Relaxed structures from a DFT study of TaH2(NH3)Cp2 adsorbed on N-terminated ε-TaN(10-11)

They can include metastable forms and reference structures, such as a clean host or a free molecule. Learned potentials proposed many of the starting structures, and made any amorphous part.

A slab (C10H15N85Ta85), relaxed in rev-vdW-DF2 with the first 98 atoms held:
195
Lattice="14.9646 0 0 -5.2147 13.088 0 0 0 27.5" pbc="T T F"
N 11.251 1.442 6
N 1.955 3.312 6
N 7.623 5.182 6
N -1.673 7.051 6
N 3.996 8.921 6
N 9.664 10.791 6
N 0.368 12.661 6
Ta 7.607 0.112 6.553
Ta 13.276 1.981 6.553
Ta 3.98 3.851 6.553
Ta 9.648 5.721 6.553
Ta 0.352 7.59 6.553
Ta 6.02 9.46 6.553
Ta -3.276 11.33 6.553
N 3.023 0.073 6.961
Ta 1.599 1.541 6.961
N 8.692 1.943 6.961
Ta 7.267 3.411 6.961
N -0.604 3.812 6.961
Ta -2.029 5.281 6.961
N 5.064 5.682 6.961
Ta 3.64 7.15 6.961
N 10.732 7.552 6.961
Ta 9.308 9.02 6.961
N 1.436 9.422 6.961
Ta 0.012 10.89 6.961
N 7.105 11.291 6.961
Ta 5.68 12.76 6.961
Ta 4.886 1.101 7.369
Ta 10.555 2.971 7.369
Ta 1.259 4.841 7.369
Ta 6.927 6.711 7.369
Ta -2.369 8.58 7.369
Ta 3.3 10.45 7.369
Ta 8.968 12.32 7.369
N -0.182 1.239 7.922
N 5.487 3.109 7.922
N 11.155 4.979 7.922
N 1.859 6.848 7.922
N 7.527 8.718 7.922
N -1.769 10.588 7.922
N 3.9 12.457 7.922
N 6.716 0.673 8.447
N 12.385 2.542 8.447
N 3.089 4.412 8.447
N 8.757 6.282 8.447
N -0.539 8.151 8.447
N 5.129 10.021 8.447
N -4.167 11.891 8.447
Ta 8.741 1.212 9
Ta -0.555 3.081 9
Ta 5.113 4.951 9
Ta 10.782 6.821 9
Ta 1.486 8.69 9
Ta 7.154 10.56 9
Ta -2.142 12.43 9
Ta 12.029 0.772 9.408
N 4.157 1.173 9.408
Ta 2.733 2.641 9.408
N 9.826 3.043 9.408
Ta 8.401 4.511 9.408
N 0.529 4.912 9.408
Ta -0.895 6.381 9.408
N 6.198 6.782 9.408
Ta 4.773 8.251 9.408
N -3.098 8.652 9.408
Ta 10.442 10.12 9.408
N 2.57 10.521 9.408
Ta 1.146 11.99 9.408
N 8.239 12.391 9.408
Ta 0.352 0.332 9.816
Ta 6.02 2.201 9.816
Ta 11.689 4.071 9.816
Ta 2.393 5.941 9.816
Ta 8.061 7.811 9.816
Ta -1.235 9.68 9.816
Ta 4.433 11.55 9.816
N 10.248 0.469 10.369
N 0.952 2.339 10.369
N 6.62 4.209 10.369
N 12.289 6.078 10.369
N 2.993 7.948 10.369
N 8.661 9.818 10.369
N -0.635 11.688 10.369
N 7.85 1.772 10.894
N -1.446 3.642 10.894
N 4.223 5.512 10.894
N 9.891 7.382 10.894
N 0.595 9.251 10.894
N 6.263 11.121 10.894
N -3.033 12.991 10.894
Ta 4.206 0.442 11.447
Ta 9.875 2.312 11.447
Ta 0.579 4.181 11.447
Ta 6.247 6.051 11.447
Ta -3.049 7.921 11.447
Ta 2.619 9.79 11.447
Ta 8.288 11.66 11.447
N 14.595 0.41 11.841
Ta 13.174 1.872 11.844
N 5.289 2.263 11.853
Ta 3.871 3.736 11.855
N 10.962 4.133 11.86
Ta 9.549 5.601 11.855
N 1.669 6.003 11.854
Ta 0.255 7.473 11.852
N 7.336 7.871 11.855
Ta 5.921 9.345 11.853
N -1.966 9.751 11.863
Ta -3.381 11.222 11.851
N 3.716 11.613 11.857
Ta 2.304 13.086 11.852
Ta 1.498 1.447 12.27
Ta 7.15 3.295 12.272
Ta 12.818 5.173 12.267
Ta 3.523 7.044 12.265
Ta 9.198 8.909 12.258
Ta -0.096 10.776 12.267
Ta 5.568 12.644 12.269
N 11.388 1.568 12.798
N 2.089 3.44 12.811
N 7.761 5.307 12.798
N -1.532 7.187 12.795
N 4.138 9.053 12.794
N 9.796 10.93 12.802
N 0.522 12.796 12.788
N 8.97 2.831 13.336
N -0.325 4.717 13.322
N 5.336 6.569 13.327
N 11.011 8.431 13.345
N 1.721 10.302 13.326
N 3.345 0.99 13.385
N 7.391 12.176 13.373
Ta 5.414 1.575 13.917
Ta 11.042 3.454 13.941
Ta 1.764 5.316 13.929
Ta 7.41 7.203 13.929
Ta -1.883 9.084 13.944
Ta 3.799 10.943 13.927
Ta 9.456 12.819 13.899
N 0.706 1.547 14.22
Ta -0.733 2.934 14.245
Ta 8.591 1.04 14.28
N 6.424 3.414 14.342
Ta 4.925 4.774 14.256
N 12.102 5.286 14.329
Ta 10.605 6.633 14.274
N 2.808 7.163 14.32
Ta 1.306 8.509 14.274
N 8.451 9 14.285
Ta 6.973 10.363 14.278
N -0.802 10.895 14.329
Ta -2.263 12.287 14.301
N 4.85 12.759 14.328
Ta 11.931 0.747 14.589
Ta 8.319 4.48 14.607
Ta -0.971 6.353 14.595
Ta 4.699 8.217 14.595
Ta 10.315 10.032 14.619
Ta 1.099 11.944 14.586
Ta 2.585 2.504 14.76
N 3.191 4.452 15.113
N 6.827 0.682 15.167
N 12.505 2.57 15.168
N 8.844 6.302 15.161
N -0.446 8.174 15.169
N 5.224 10.042 15.172
N -4.079 11.919 15.162
H 13.91 0.164 15.608
C 2.989 0.407 16.311
H 9.623 10.246 16.418
C 3.862 1.626 16.515
H -1.65 12.57 16.56
H 4.939 1.591 16.695
Ta 9.779 12.099 16.858
H -2.871 10.476 16.971
C 1.69 0.609 17.139
C 1.673 2.138 17.091
C 2.998 2.613 17.097
H 6.712 11.374 17.266
H 12.524 0.951 17.432
H 0.838 2.749 17.441
H 3.308 3.612 17.389
N -3.381 10.926 17.754
C 7.542 11.82 17.811
C 13.059 0.126 17.903
H 1.93 0.392 18.22
H -2.722 11.514 18.281
H -3.681 10.159 18.362
C 8.474 11.121 18.635
C 14.161 0.287 18.782
H 8.489 10.047 18.799
H -0.336 1.231 19.05
C 9.33 12.091 19.24
H 10.139 11.887 19.938

A slab (C10H15N85Ta85), relaxed in rev-vdW-DF2 with the first 98 atoms held:
195
Lattice="14.9646 0 0 -5.2147 13.088 0 0 0 27.5" pbc="T T F"
N 11.251 1.442 6
N 1.955 3.312 6
N 7.623 5.182 6
N -1.673 7.051 6
N 3.996 8.921 6
N 9.664 10.791 6
N 0.368 12.661 6
Ta 7.607 0.112 6.553
Ta 13.276 1.981 6.553
Ta 3.98 3.851 6.553
Ta 9.648 5.721 6.553
Ta 0.352 7.59 6.553
Ta 6.02 9.46 6.553
Ta -3.276 11.33 6.553
N 3.023 0.073 6.961
Ta 1.599 1.541 6.961
N 8.692 1.943 6.961
Ta 7.267 3.411 6.961
N -0.604 3.812 6.961
Ta -2.029 5.281 6.961
N 5.064 5.682 6.961
Ta 3.64 7.15 6.961
N 10.732 7.552 6.961
Ta 9.308 9.02 6.961
N 1.436 9.422 6.961
Ta 0.012 10.89 6.961
N 7.105 11.291 6.961
Ta 5.68 12.76 6.961
Ta 4.886 1.101 7.369
Ta 10.555 2.971 7.369
Ta 1.259 4.841 7.369
Ta 6.927 6.711 7.369
Ta -2.369 8.58 7.369
Ta 3.3 10.45 7.369
Ta 8.968 12.32 7.369
N -0.182 1.239 7.922
N 5.487 3.109 7.922
N 11.155 4.979 7.922
N 1.859 6.848 7.922
N 7.527 8.718 7.922
N -1.769 10.588 7.922
N 3.9 12.457 7.922
N 6.716 0.673 8.447
N 12.385 2.542 8.447
N 3.089 4.412 8.447
N 8.757 6.282 8.447
N -0.539 8.151 8.447
N 5.129 10.021 8.447
N -4.167 11.891 8.447
Ta 8.741 1.212 9
Ta -0.555 3.081 9
Ta 5.113 4.951 9
Ta 10.782 6.821 9
Ta 1.486 8.69 9
Ta 7.154 10.56 9
Ta -2.142 12.43 9
Ta 12.029 0.772 9.408
N 4.157 1.173 9.408
Ta 2.733 2.641 9.408
N 9.826 3.043 9.408
Ta 8.401 4.511 9.408
N 0.529 4.912 9.408
Ta -0.895 6.381 9.408
N 6.198 6.782 9.408
Ta 4.773 8.251 9.408
N -3.098 8.652 9.408
Ta 10.442 10.12 9.408
N 2.57 10.521 9.408
Ta 1.146 11.99 9.408
N 8.239 12.391 9.408
Ta 0.352 0.332 9.816
Ta 6.02 2.201 9.816
Ta 11.689 4.071 9.816
Ta 2.393 5.941 9.816
Ta 8.061 7.811 9.816
Ta -1.235 9.68 9.816
Ta 4.433 11.55 9.816
N 10.248 0.469 10.369
N 0.952 2.339 10.369
N 6.62 4.209 10.369
N 12.289 6.078 10.369
N 2.993 7.948 10.369
N 8.661 9.818 10.369
N -0.635 11.688 10.369
N 7.85 1.772 10.894
N -1.446 3.642 10.894
N 4.223 5.512 10.894
N 9.891 7.382 10.894
N 0.595 9.251 10.894
N 6.263 11.121 10.894
N -3.033 12.991 10.894
Ta 4.206 0.442 11.447
Ta 9.875 2.312 11.447
Ta 0.579 4.181 11.447
Ta 6.247 6.051 11.447
Ta -3.049 7.921 11.447
Ta 2.619 9.79 11.447
Ta 8.288 11.66 11.447
Ta 3.874 3.733 11.85
N 1.668 6.006 11.849
Ta 5.92 9.345 11.849
N 14.593 0.407 11.854
Ta 13.176 1.875 11.858
N 5.288 2.264 11.855
N 10.964 4.133 11.858
Ta 9.55 5.603 11.853
Ta 0.253 7.475 11.85
N 7.337 7.87 11.851
N -1.964 9.747 11.863
Ta -3.379 11.223 11.867
N 3.712 11.615 11.86
Ta 2.297 13.085 11.852
Ta 1.493 1.437 12.277
Ta 7.153 3.296 12.267
Ta 12.821 5.171 12.268
Ta 3.528 7.042 12.262
Ta 9.199 8.909 12.252
Ta -0.098 10.778 12.265
Ta 5.566 12.646 12.273
N 11.386 1.571 12.803
N 2.088 3.446 12.796
N 7.762 5.306 12.792
N -1.532 7.185 12.794
N 4.137 9.056 12.792
N 9.787 10.936 12.799
N 0.512 12.795 12.79
N 8.973 2.826 13.336
N -0.326 4.702 13.331
N 5.345 6.57 13.332
N 11.015 8.422 13.342
N 1.714 10.307 13.336
N 3.311 0.954 13.377
N 7.392 12.171 13.371
Ta 5.378 1.597 13.932
Ta 11.053 3.462 13.937
Ta 1.758 5.351 13.913
Ta 7.411 7.2 13.925
Ta -1.884 9.086 13.941
Ta 3.792 10.95 13.928
Ta 9.445 12.828 13.915
Ta 4.933 4.768 14.249
Ta 8.563 1.038 14.279
N 0.742 1.55 14.281
Ta -0.719 2.935 14.302
N 6.434 3.415 14.323
N 12.107 5.291 14.331
Ta 10.598 6.629 14.277
N 2.807 7.17 14.315
Ta 1.305 8.513 14.272
N 8.464 8.991 14.269
Ta 6.98 10.352 14.265
N -0.831 10.912 14.317
Ta -2.34 12.241 14.278
N 4.84 12.767 14.333
Ta 11.939 0.743 14.594
Ta 8.325 4.473 14.595
Ta -0.965 6.352 14.591
Ta 4.701 8.22 14.59
Ta 10.322 10.024 14.599
Ta 1.066 11.962 14.594
Ta 2.639 2.597 14.684
N 3.19 4.475 15.119
N 6.805 0.698 15.164
N 12.479 2.566 15.175
N 8.836 6.303 15.16
N -0.451 8.183 15.164
N 5.222 10.045 15.162
N -4.125 11.937 15.267
H 8.521 13.079 15.639
H 9.736 9.988 16.408
H 6.156 12.078 16.841
Ta 9.46 11.777 16.853
C 2.293 2.503 17.029
H 3.265 2.993 17.131
C 1.007 3.158 17.13
H 0.852 4.232 17.06
H 7.12 9.59 17.073
H -2.933 10.745 17.118
C 2.084 1.123 17.23
H 2.897 0.401 17.316
C 0.687 0.893 17.443
C 0.045 2.187 17.384
H 13.948 2.379 17.532
C 6.996 11.79 17.476
C 7.494 10.467 17.597
N -3.541 11.107 17.872
H 0.422 0.211 18.276
H -3.027 11.848 18.363
C 7.723 12.627 18.361
H 12.783 0.606 18.498
H -3.672 10.334 18.53
C 8.518 10.471 18.588
H 9.038 9.586 18.946
C 8.661 11.811 19.074
H 9.287 12.135 19.902

A slab (C10H15N85Ta85), relaxed in rev-vdW-DF2 with the first 98 atoms held:
195
Lattice="14.9646 0 0 -5.2147 13.088 0 0 0 27.5" pbc="T T F"
N 11.251 1.442 6
N 1.955 3.312 6
N 7.623 5.182 6
N -1.673 7.051 6
N 3.996 8.921 6
N 9.664 10.791 6
N 0.368 12.661 6
Ta 7.607 0.112 6.553
Ta 13.276 1.981 6.553
Ta 3.98 3.851 6.553
Ta 9.648 5.721 6.553
Ta 0.352 7.59 6.553
Ta 6.02 9.46 6.553
Ta -3.276 11.33 6.553
N 3.023 0.073 6.961
Ta 1.599 1.541 6.961
N 8.692 1.943 6.961
Ta 7.267 3.411 6.961
N -0.604 3.812 6.961
Ta -2.029 5.281 6.961
N 5.064 5.682 6.961
Ta 3.64 7.15 6.961
N 10.732 7.552 6.961
Ta 9.308 9.02 6.961
N 1.436 9.422 6.961
Ta 0.012 10.89 6.961
N 7.105 11.291 6.961
Ta 5.68 12.76 6.961
Ta 4.886 1.101 7.369
Ta 10.555 2.971 7.369
Ta 1.259 4.841 7.369
Ta 6.927 6.711 7.369
Ta -2.369 8.58 7.369
Ta 3.3 10.45 7.369
Ta 8.968 12.32 7.369
N -0.182 1.239 7.922
N 5.487 3.109 7.922
N 11.155 4.979 7.922
N 1.859 6.848 7.922
N 7.527 8.718 7.922
N -1.769 10.588 7.922
N 3.9 12.457 7.922
N 6.716 0.673 8.447
N 12.385 2.542 8.447
N 3.089 4.412 8.447
N 8.757 6.282 8.447
N -0.539 8.151 8.447
N 5.129 10.021 8.447
N -4.167 11.891 8.447
Ta 8.741 1.212 9
Ta -0.555 3.081 9
Ta 5.113 4.951 9
Ta 10.782 6.821 9
Ta 1.486 8.69 9
Ta 7.154 10.56 9
Ta -2.142 12.43 9
Ta 12.029 0.772 9.408
N 4.157 1.173 9.408
Ta 2.733 2.641 9.408
N 9.826 3.043 9.408
Ta 8.401 4.511 9.408
N 0.529 4.912 9.408
Ta -0.895 6.381 9.408
N 6.198 6.782 9.408
Ta 4.773 8.251 9.408
N -3.098 8.652 9.408
Ta 10.442 10.12 9.408
N 2.57 10.521 9.408
Ta 1.146 11.99 9.408
N 8.239 12.391 9.408
Ta 0.352 0.332 9.816
Ta 6.02 2.201 9.816
Ta 11.689 4.071 9.816
Ta 2.393 5.941 9.816
Ta 8.061 7.811 9.816
Ta -1.235 9.68 9.816
Ta 4.433 11.55 9.816
N 10.248 0.469 10.369
N 0.952 2.339 10.369
N 6.62 4.209 10.369
N 12.289 6.078 10.369
N 2.993 7.948 10.369
N 8.661 9.818 10.369
N -0.635 11.688 10.369
N 7.85 1.772 10.894
N -1.446 3.642 10.894
N 4.223 5.512 10.894
N 9.891 7.382 10.894
N 0.595 9.251 10.894
N 6.263 11.121 10.894
N -3.033 12.991 10.894
Ta 4.206 0.442 11.447
Ta 9.875 2.312 11.447
Ta 0.579 4.181 11.447
Ta 6.247 6.051 11.447
Ta -3.049 7.921 11.447
Ta 2.619 9.79 11.447
Ta 8.288 11.66 11.447
N 14.584 0.403 11.834
Ta 5.914 9.347 11.846
Ta 2.292 13.085 11.845
Ta 13.169 1.868 11.854
N 5.292 2.265 11.857
Ta 3.88 3.735 11.853
N 10.968 4.131 11.858
Ta 9.554 5.603 11.855
N 1.67 6.003 11.858
Ta 0.26 7.475 11.851
N 7.335 7.877 11.857
N -1.965 9.749 11.858
Ta -3.385 11.22 11.861
N 3.712 11.622 11.86
Ta 1.486 1.426 12.272
Ta 7.152 3.298 12.266
Ta 12.824 5.174 12.262
Ta 3.528 7.039 12.268
Ta 9.2 8.912 12.261
Ta -0.099 10.783 12.265
Ta 5.574 12.655 12.282
N 11.386 1.566 12.819
N 2.092 3.444 12.798
N 7.763 5.31 12.792
N -1.528 7.188 12.788
N 4.135 9.055 12.794
N 9.788 10.93 12.782
N 0.511 12.795 12.79
N 3.307 0.947 13.345
N 8.971 2.837 13.326
N -0.322 4.717 13.32
N 5.345 6.569 13.337
N 11.021 8.41 13.34
N 1.713 10.309 13.338
N 7.388 12.172 13.417
Ta 5.373 1.598 13.932
Ta 11.065 3.456 13.931
Ta 1.753 5.343 13.936
Ta 7.411 7.209 13.929
Ta -1.877 9.089 13.925
Ta 3.791 10.95 13.929
Ta 9.464 12.809 13.878
Ta -0.709 2.931 14.244
Ta 8.542 1.05 14.255
N 0.761 1.539 14.336
N 6.434 3.418 14.323
Ta 4.939 4.773 14.27
N 12.118 5.283 14.323
Ta 10.605 6.62 14.266
N 2.806 7.161 14.329
Ta 1.31 8.515 14.274
N 8.47 8.989 14.292
Ta 6.998 10.353 14.331
N -0.846 10.927 14.316
Ta -2.354 12.26 14.298
N 4.8 12.782 14.275
Ta 2.674 2.612 14.602
Ta 8.331 4.478 14.59
Ta -0.969 6.356 14.589
Ta 4.696 8.227 14.597
Ta 10.339 10.041 14.617
Ta 1.058 11.966 14.599
Ta 11.915 0.712 14.698
N 12.531 2.582 15.13
N 6.801 0.695 15.166
N 3.19 4.435 15.162
N 8.842 6.304 15.159
N -0.454 8.19 15.156
N 5.2 10.044 15.183
N -4.132 11.971 15.282
H 13.718 0.027 15.537
H 7.749 10.887 16.133
H 10.595 8.78 16.322
H 0.868 0.993 16.485
H 5.411 12.274 16.579
Ta 9.291 11.676 16.79
H 10.246 1.839 16.934
C 10.179 9.638 16.975
C 6.121 12.981 17.013
N 0.416 0.631 17.344
C 11.051 1.231 17.348
H -2.891 10.778 17.447
H 8.1 8.917 17.483
H -0.301 1.304 17.644
C -3.907 10.52 17.734
C 8.953 9.536 17.752
C 7.226 12.537 17.873
H 1.135 0.593 18.071
H 7.115 11.531 18.287
C 11.956 1.655 18.362
C 12.727 0.564 18.736
H 12.008 2.661 18.776
C 9.09 10.338 18.911
C 10.356 10.965 18.888
H 13.459 0.555 19.547
H -4.23 11.647 19.647
H 8.332 10.487 19.676

A slab (C10H15N85Ta85), relaxed in rev-vdW-DF2 with the first 98 atoms held:
195
Lattice="14.9646 0 0 -5.2147 13.088 0 0 0 27.5" pbc="T T F"
N 11.251 1.442 6
N 1.955 3.312 6
N 7.623 5.182 6
N -1.673 7.051 6
N 3.996 8.921 6
N 9.664 10.791 6
N 0.368 12.661 6
Ta 7.607 0.112 6.553
Ta 13.276 1.981 6.553
Ta 3.98 3.851 6.553
Ta 9.648 5.721 6.553
Ta 0.352 7.59 6.553
Ta 6.02 9.46 6.553
Ta -3.276 11.33 6.553
N 3.023 0.073 6.961
Ta 1.599 1.541 6.961
N 8.692 1.943 6.961
Ta 7.267 3.411 6.961
N -0.604 3.812 6.961
Ta -2.029 5.281 6.961
N 5.064 5.682 6.961
Ta 3.64 7.15 6.961
N 10.732 7.552 6.961
Ta 9.308 9.02 6.961
N 1.436 9.422 6.961
Ta 0.012 10.89 6.961
N 7.105 11.291 6.961
Ta 5.68 12.76 6.961
Ta 4.886 1.101 7.369
Ta 10.555 2.971 7.369
Ta 1.259 4.841 7.369
Ta 6.927 6.711 7.369
Ta -2.369 8.58 7.369
Ta 3.3 10.45 7.369
Ta 8.968 12.32 7.369
N -0.182 1.239 7.922
N 5.487 3.109 7.922
N 11.155 4.979 7.922
N 1.859 6.848 7.922
N 7.527 8.718 7.922
N -1.769 10.588 7.922
N 3.9 12.457 7.922
N 6.716 0.673 8.447
N 12.385 2.542 8.447
N 3.089 4.412 8.447
N 8.757 6.282 8.447
N -0.539 8.151 8.447
N 5.129 10.021 8.447
N -4.167 11.891 8.447
Ta 8.741 1.212 9
Ta -0.555 3.081 9
Ta 5.113 4.951 9
Ta 10.782 6.821 9
Ta 1.486 8.69 9
Ta 7.154 10.56 9
Ta -2.142 12.43 9
Ta 12.029 0.772 9.408
N 4.157 1.173 9.408
Ta 2.733 2.641 9.408
N 9.826 3.043 9.408
Ta 8.401 4.511 9.408
N 0.529 4.912 9.408
Ta -0.895 6.381 9.408
N 6.198 6.782 9.408
Ta 4.773 8.251 9.408
N -3.098 8.652 9.408
Ta 10.442 10.12 9.408
N 2.57 10.521 9.408
Ta 1.146 11.99 9.408
N 8.239 12.391 9.408
Ta 0.352 0.332 9.816
Ta 6.02 2.201 9.816
Ta 11.689 4.071 9.816
Ta 2.393 5.941 9.816
Ta 8.061 7.811 9.816
Ta -1.235 9.68 9.816
Ta 4.433 11.55 9.816
N 10.248 0.469 10.369
N 0.952 2.339 10.369
N 6.62 4.209 10.369
N 12.289 6.078 10.369
N 2.993 7.948 10.369
N 8.661 9.818 10.369
N -0.635 11.688 10.369
N 7.85 1.772 10.894
N -1.446 3.642 10.894
N 4.223 5.512 10.894
N 9.891 7.382 10.894
N 0.595 9.251 10.894
N 6.263 11.121 10.894
N -3.033 12.991 10.894
Ta 4.206 0.442 11.447
Ta 9.875 2.312 11.447
Ta 0.579 4.181 11.447
Ta 6.247 6.051 11.447
Ta -3.049 7.921 11.447
Ta 2.619 9.79 11.447
Ta 8.288 11.66 11.447
N 14.584 0.403 11.835
Ta 5.914 9.347 11.846
Ta 2.291 13.085 11.845
Ta 13.169 1.868 11.854
N 5.292 2.265 11.857
Ta 3.88 3.735 11.853
N 10.968 4.131 11.857
Ta 9.554 5.603 11.855
N 1.67 6.002 11.858
Ta 0.26 7.475 11.851
N 7.335 7.877 11.857
N -1.965 9.749 11.857
Ta -3.385 11.22 11.861
N 3.712 11.622 11.86
Ta 1.486 1.426 12.272
Ta 7.152 3.298 12.265
Ta 12.824 5.174 12.262
Ta 3.528 7.039 12.268
Ta 9.2 8.912 12.261
Ta -0.099 10.783 12.265
Ta 5.573 12.655 12.282
N 11.386 1.566 12.819
N 2.092 3.444 12.798
N 7.763 5.31 12.792
N -1.528 7.188 12.788
N 4.135 9.055 12.794
N 9.788 10.93 12.782
N 0.511 12.795 12.79
N 3.307 0.947 13.345
N 8.971 2.837 13.326
N -0.322 4.717 13.32
N 5.345 6.569 13.337
N 11.021 8.41 13.34
N 1.713 10.309 13.338
N 7.388 12.172 13.417
Ta 5.373 1.598 13.932
Ta 11.065 3.456 13.931
Ta 1.753 5.343 13.936
Ta 7.411 7.209 13.929
Ta -1.877 9.089 13.925
Ta 3.791 10.95 13.929
Ta 9.463 12.808 13.879
Ta -0.709 2.931 14.244
Ta 8.541 1.05 14.254
N 0.761 1.539 14.335
N 6.434 3.418 14.323
Ta 4.939 4.773 14.27
N 12.118 5.284 14.323
Ta 10.605 6.62 14.266
N 2.806 7.161 14.329
Ta 1.31 8.515 14.274
N 8.471 8.988 14.292
Ta 6.998 10.353 14.331
N -0.846 10.927 14.316
Ta -2.354 12.26 14.298
N 4.799 12.782 14.276
Ta 2.674 2.612 14.602
Ta 8.331 4.478 14.59
Ta -0.969 6.356 14.589
Ta 4.696 8.227 14.597
Ta 10.339 10.041 14.617
Ta 1.058 11.966 14.599
Ta 11.914 0.712 14.698
N 12.53 2.582 15.131
N 6.801 0.695 15.166
N 3.19 4.435 15.162
N 8.842 6.304 15.159
N -0.454 8.19 15.156
N 5.2 10.044 15.183
N -4.132 11.971 15.281
H 13.719 0.025 15.538
H 7.754 10.882 16.135
H 10.6 8.781 16.322
H 0.876 0.99 16.487
H 5.434 12.214 16.572
Ta 9.293 11.675 16.792
H 10.201 1.771 16.899
C 10.184 9.639 16.975
C 6.121 12.942 17.009
N 0.419 0.631 17.345
C 11.023 1.19 17.317
H -2.886 10.781 17.444
H 8.108 8.914 17.486
H -0.298 1.306 17.639
C -3.902 10.522 17.733
C 8.96 9.533 17.754
C 7.236 12.536 17.874
H 1.135 0.594 18.076
C 11.919 1.652 18.326
H 7.139 11.54 18.312
C 12.714 0.587 18.717
H 11.948 2.666 18.72
C 9.099 10.333 18.914
C 10.362 10.964 18.889
H 13.447 0.609 19.527
H -4.223 11.645 19.648
H 8.343 10.479 19.681
